Relaxed structures from a DFT study of HF adsorbed on β-Si3N4(0001) with 6.0 OH and 6.0 NH per nm²

They can include metastable forms and reference structures, such as a clean host or a free molecule. Learned potentials proposed many of the starting structures, and made any amorphous part.

A slab (FH37N60O9Si45), relaxed in r2SCAN+rVV10 with the first 60 atoms held:
152
Lattice="13.1581 0 0 -6.5791 11.3953 0 0 0 25" pbc="T T F"
H 10.907 0.976 5
H 6.859 1.361 5
H 1.971 1.461 5
H 4.328 4.775 5
H 0.28 5.159 5
H 8.55 5.26 5
H -2.251 8.573 5
H 6.859 8.957 5
H 1.971 9.058 5
H 4.546 1.866 5.36
H -0.657 2.727 5.36
H 9.268 3.005 5.359
H -2.033 5.664 5.36
H 5.922 6.525 5.36
H 2.689 6.803 5.359
H 4.546 9.463 5.36
H -0.657 10.323 5.36
H -3.89 10.602 5.359
N 8.772 0 6.197
Si 10.487 0.212 6.197
Si 7.731 1.379 6.197
Si 1.52 2.207 6.197
N -0.203 2.392 6.197
N 4.609 2.426 6.197
N 8.752 2.779 6.197
N 2.193 3.798 6.197
Si 3.908 4.011 6.197
Si 1.152 5.177 6.197
Si 8.099 6.006 6.197
N -1.97 6.225 6.197
N 6.376 6.191 6.197
N 2.173 6.577 6.197
N -4.386 7.597 6.197
Si -2.672 7.809 6.197
Si 7.731 8.975 6.197
Si 1.52 9.804 6.197
N -0.203 9.989 6.197
N 4.609 10.023 6.197
N -4.406 10.375 6.197
N 4.386 0 7.649
N 10.985 1.02 7.649
N 1.97 1.372 7.649
N 6.782 1.406 7.649
Si 5.059 1.591 7.649
Si -1.152 2.42 7.649
Si 9.251 3.586 7.649
N -2.193 3.799 7.649
N 4.406 4.818 7.649
N 0.203 5.205 7.649
N 8.549 5.171 7.649
Si -1.52 5.389 7.649
Si 5.427 6.218 7.649
Si 2.672 7.384 7.649
N 4.386 7.597 7.649
N -2.173 8.617 7.649
N 1.97 8.969 7.649
N 6.782 9.003 7.649
Si 5.059 9.188 7.649
Si -1.152 10.017 7.649
Si -3.908 11.183 7.649
N 8.772 0 9.124
Si 10.494 0.198 9.101
Si 7.741 1.391 9.094
Si 1.503 2.21 9.097
N -0.222 2.396 9.101
N 4.609 2.407 9.099
N 8.762 2.793 9.099
N 2.193 3.799 9.119
Si 3.913 3.999 9.099
Si 1.161 5.19 9.098
Si 8.087 6.01 9.1
N -1.962 6.209 9.1
N 6.359 6.192 9.103
N 2.19 6.589 9.101
N -4.386 7.6 9.111
Si -2.666 7.795 9.096
Si 7.738 8.986 9.097
Si 1.506 9.805 9.1
N -0.22 9.994 9.1
N 4.61 10.003 9.1
N -4.396 10.388 9.098
N 1.944 1.376 10.548
N 6.79 1.414 10.542
N 0.224 5.227 10.55
N 8.536 5.186 10.549
N -2.162 8.59 10.546
N 6.795 9.025 10.545
N 10.995 0.993 10.552
Si 5.069 1.576 10.552
Si -1.169 2.406 10.566
Si 9.246 3.612 10.561
N 4.424 4.783 10.555
Si -1.498 5.388 10.565
Si 5.424 6.196 10.575
Si 2.67 7.4 10.567
N 1.944 8.971 10.552
Si 5.076 9.184 10.566
Si -1.166 9.997 10.561
Si -3.922 11.197 10.563
N -2.19 3.803 10.657
N 4.392 7.59 10.671
N -2.199 11.388 10.661
N 8.751 2.724 11.929
Si 10.466 0.232 12.026
Si 7.745 1.364 11.988
Si 1.53 2.215 12.014
N -0.169 2.417 11.97
N 4.57 2.42 11.982
Si 3.896 4.012 12.021
Si 1.157 5.152 12.015
Si 8.129 6.005 12.03
N -2.002 6.247 11.972
N 6.422 6.192 11.985
N 2.183 6.527 11.971
Si -2.691 7.818 12.011
Si 7.729 8.95 12.01
Si 1.536 9.81 12.021
N -0.167 10.015 11.966
N 4.558 10.045 11.965
N -4.41 10.332 11.971
N 2.199 3.791 12.136
N -4.385 7.6 12.112
N 8.763 -0.001 12.162
H 4.03 1.806 12.597
H -0.481 3.117 12.643
H -2.459 5.627 12.642
H 2.95 6.44 12.638
H 4.112 9.425 12.64
H -3.639 10.236 12.632
H 9.377 2.833 12.721
H 6.112 6.897 12.654
H -0.496 10.691 12.652
H 5.91 1.94 13.017
H 1.872 0.438 13.249
O 10.924 1.072 13.342
O 2.069 1.387 13.314
O 6.725 1.442 13.295
H 11.842 1.376 13.292
O 4.343 4.867 13.333
O 0.182 5.106 13.322
H 5.27 5.147 13.305
O 8.723 5.244 13.331
H -0.544 5.747 13.262
H 1.864 8.031 13.257
O -2.25 8.69 13.32
O 6.752 8.9 13.316
H -1.32 8.959 13.289
O 2.05 8.981 13.327
H 6.034 9.551 13.268
H 8.257 4.517 13.781
H 7.251 2.524 14.314
F 7.545 3.315 14.781
